Relaxed crystal structures

Sc2BeSi2 (P4/mbm), relaxed in PBE:
{"group": "P4/mbm", "cell": {"a": 6.303, "c": 4.093}, "sites": [["Sc", "4h", 0.3267, 0.8267, 0.5], ["Be", "2a", 0, 0, 0], ["Si", "4g", 0.1319, 0.6319, 0]]}

Sc2MgSi2 (P4/mbm), relaxed in PBE:
{"group": "P4/mbm", "cell": {"a": 6.905, "c": 3.92}, "sites": [["Sc", "4h", 0.3232, 0.8232, 0.5], ["Mg", "2a", 0, 0, 0], ["Si", "4g", 0.1208, 0.6208, 0]]}

ScAl2 (Fd-3m), relaxed in PBE:
{"group": "Fd-3m", "origin": 2, "cell": {"a": 7.587}, "sites": [["Sc", "8a", 0.125, 0.125, 0.125], ["Al", "16d", 0.5, 0.5, 0.5]]}

ScBe2 (Fd-3m), relaxed in PBE:
{"group": "Fd-3m", "origin": 2, "cell": {"a": 6.759}, "sites": [["Sc", "8a", 0.125, 0.125, 0.125], ["Be", "16d", 0.5, 0.5, 0.5]]}

ZrBe2 (Fd-3m), relaxed in PBE:
{"group": "Fd-3m", "origin": 2, "cell": {"a": 6.786}, "sites": [["Zr", "8a", 0.125, 0.125, 0.125], ["Be", "16d", 0.5, 0.5, 0.5]]}

Sc2TiB5 (Cmcm), relaxed in PBE:
{"group": "Cmcm", "cell": {"a": 3.456, "b": 30.229, "c": 3.119}, "sites": [["Sc", "4c", 0, 0.045, 0.25], ["Sc", "4c", 0, 0.864, 0.25], ["Ti", "4c", 0, 0.2207, 0.25], ["B", "4c", 0, 0.4849, 0.25], ["B", "4c", 0, 0.4247, 0.25], ["B", "4c", 0, 0.6051, 0.25], ["B", "4c", 0, 0.6659, 0.25], ["B", "4c", 0, 0.3025, 0.25]]}

Sc2BeB5 (R-3m), relaxed in PBE:
{"group": "R-3m", "cell": {"a": 3.118, "c": 52.551}, "sites": [["Sc", "6c", 0, 0, 0.0337], ["Sc", "6c", 0, 0, 0.1009], ["Be", "6c", 0, 0, 0.1541], ["B", "6c", 0, 0, 0.3334], ["B", "6c", 0, 0, 0.4005], ["B", "6c", 0, 0, 0.2662], ["B", "6c", 0, 0, 0.466], ["B", "6c", 0, 0, 0.1954]]}

Sc5Be3B12 (P-6m2), relaxed in PBE:
{"group": "P-6m2", "cell": {"a": 3.125, "c": 22.091}, "sites": [["Sc", "1b", 0, 0, 0.5], ["Sc", "2g", 0, 0, 0.3399], ["Sc", "2g", 0, 0, 0.1803], ["Be", "2g", 0, 0, 0.0536], ["Be", "1c", "1/3", "2/3", 0], ["B", "2h", "1/3", "2/3", 0.0943], ["B", "2i", "2/3", "1/3", 0.1046], ["B", "2h", "1/3", "2/3", 0.2605], ["B", "2i", "2/3", "1/3", 0.2603], ["B", "2h", "1/3", "2/3", 0.4202], ["B", "2i", "2/3", "1/3", 0.4201]]}
